Relaxed structures from a DFT study of interstitial O in amorphous In-Zn oxide (In:Zn = 1:2)

They can include metastable forms and reference structures, such as a clean host or a free molecule. Learned potentials proposed many of the starting structures, and made any amorphous part.

A periodic cell (In24O85Zn48, charge -2), relaxed in HSE06:
157
Lattice="12.6061 0 0 0 12.6061 0 0 0 12.6061" pbc="T T T"
O 4.636 4.507 0.276
Zn 4.917 8.312 0.307
O 12.521 8.359 0.309
In 8.036 10.055 0.314
Zn 4.316 12.376 0.282
Zn 1.237 11.906 0.446
O 10.196 10.319 0.465
O 9.588 4.991 0.619
Zn 11.716 6.64 0.589
O 5.995 9.884 0.569
In 11.839 1.515 0.916
Zn 8.11 3.747 0.873
O 12.519 4.923 0.887
O 4.142 1.666 1.04
Zn 2.513 2.707 1.196
O 7.029 5.485 1.156
In 8.609 6.806 1.404
Zn 8.748 0.566 1.508
O 1.192 1.21 1.627
O 7.627 2.155 1.817
O 1.876 7.156 1.768
O 0.753 10.683 1.857
Zn 11.316 10.922 2.019
O 7.869 11.442 1.956
O 10.672 0.159 2.102
O 10.76 2.77 2.141
Zn 1.396 5.311 2.144
O 4.889 7.306 2.108
Zn 0.719 8.747 2.082
Zn 5.846 10.907 2.23
O 4.132 11.864 2.187
In 5.252 5.101 2.273
O 10.573 6.766 2.335
O 2.795 4.119 2.526
In 10.993 4.701 2.534
O 8.067 8.348 2.7
Zn 2.491 11.109 2.816
Zn 4.426 1.211 2.92
Zn 3.223 7.561 3.104
O 5.168 3.337 3.416
Zn 8.572 10.186 3.356
Zn 1.327 1.071 3.579
Zn 10.742 1.459 3.6
O 10.618 9.935 3.573
O 0.138 4.975 3.682
In 6.301 7.879 3.666
Zn 10.981 8.014 3.744
O 2.969 9.425 3.697
In 6.972 2.266 3.785
O 6.36 5.817 4.026
O 0.349 8.232 3.987
O 6.117 10.101 3.954
O 3.044 1.682 4.296
O 5.713 0.682 4.353
O 8.995 1.585 4.387
O 1.351 11.745 4.396
O 12.393 1.747 4.574
In 3.287 3.883 4.594
O 2.86 6.228 4.568
Zn 0.912 6.489 4.713
O 10.296 4.485 4.855
In 1.344 9.726 5.118
Zn 4.355 9.715 5.083
O 8.666 10.772 5.23
Zn 6.334 11.624 5.236
In 12.345 3.748 5.421
O 5.284 8.044 5.466
Zn 9.118 0.101 5.557
O 7.251 3.257 5.592
Zn 9.229 3.12 5.705
O 10.544 7.862 5.678
Zn 0.181 0.021 5.789
Zn 9.622 6.075 5.834
In 10.568 10.083 5.759
In 3.836 0.684 5.954
In 6.393 5.113 6.042
O 1.737 3.626 6.068
O 4.475 11.334 6.16
O 4.368 4.632 6.34
O 10.919 12.501 6.31
O 0.179 5.812 6.4
In 3.787 6.872 6.377
O 2.655 8.791 6.404
O 12.492 10.224 6.544
O 7.87 6.491 6.561
O 7.45 12.583 6.626
O 1.864 0.454 6.849
Zn 11.604 7.122 7.206
Zn 6.689 8.054 7.17
Zn 8.113 10.832 7.243
In 7.031 1.87 7.34
O 11.983 2.791 7.404
O 4.872 1.691 7.462
O 9.153 2.365 7.471
O 6.541 9.892 7.521
Zn 1.312 2.182 7.613
Zn 10.672 1.185 7.808
O 10.251 5.764 7.778
O 5.436 6.723 7.78
O 9.915 10.235 7.831
In 1.433 5.025 7.867
Zn 4.809 10.472 7.978
O 6.586 3.893 8.117
O 2.658 6.645 8.208
Zn 2.024 8.607 8.226
In 4.516 3.702 8.428
Zn 10.952 4.092 8.506
Zn 8.581 6.401 8.495
Zn 2.205 12.144 8.542
O 0.025 8.018 8.605
In 12.003 10.053 8.615
O 2.46 3.451 8.691
O 8.081 8.157 9.128
O 3.865 9.029 9.13
O 1.406 10.447 9.18
O 4.054 11.775 9.238
O 1.422 1.073 9.46
O 7.158 1.391 9.489
O 12.573 4.856 9.467
Zn 9.051 9.702 9.544
In 4.489 7.085 9.57
O 10.815 0.502 9.687
Zn 5.189 0.689 9.665
In 7.705 3.525 9.79
O 9.781 3.668 10.086
O 4.505 5.104 10.111
Zn 12.588 6.769 10.075
O 4.475 2.378 10.29
O 8.002 5.651 10.283
Zn 2.566 2.294 10.353
O 10.914 9.909 10.37
Zn 12.562 0.892 10.539
In 3.104 10.305 10.631
Zn 7.534 7.555 10.846
Zn 10.118 1.994 10.886
O 8.33 10.961 10.943
Zn 7.566 0.192 11.029
Zn 9.69 5.331 11.262
O 1.583 6.11 11.289
O 11.074 6.694 11.302
O 5.701 7.274 11.375
In 10.368 11.683 11.426
In 0.313 4.318 11.516
Zn 3.228 4.938 11.556
O 5.78 0.386 11.747
O 11.898 2.501 11.66
O 7.07 3.504 11.764
O 2.102 3.321 11.938
Zn 6.114 5.384 11.851
O 2.743 11.834 11.936
Zn 10.801 8.724 11.96
O 3.232 8.758 11.997
O 9.195 0.781 12.101
In 5.349 2.475 12.215
O 12.207 12.451 12.15
O 8.699 8.098 12.338
Zn 1.775 7.648 12.455
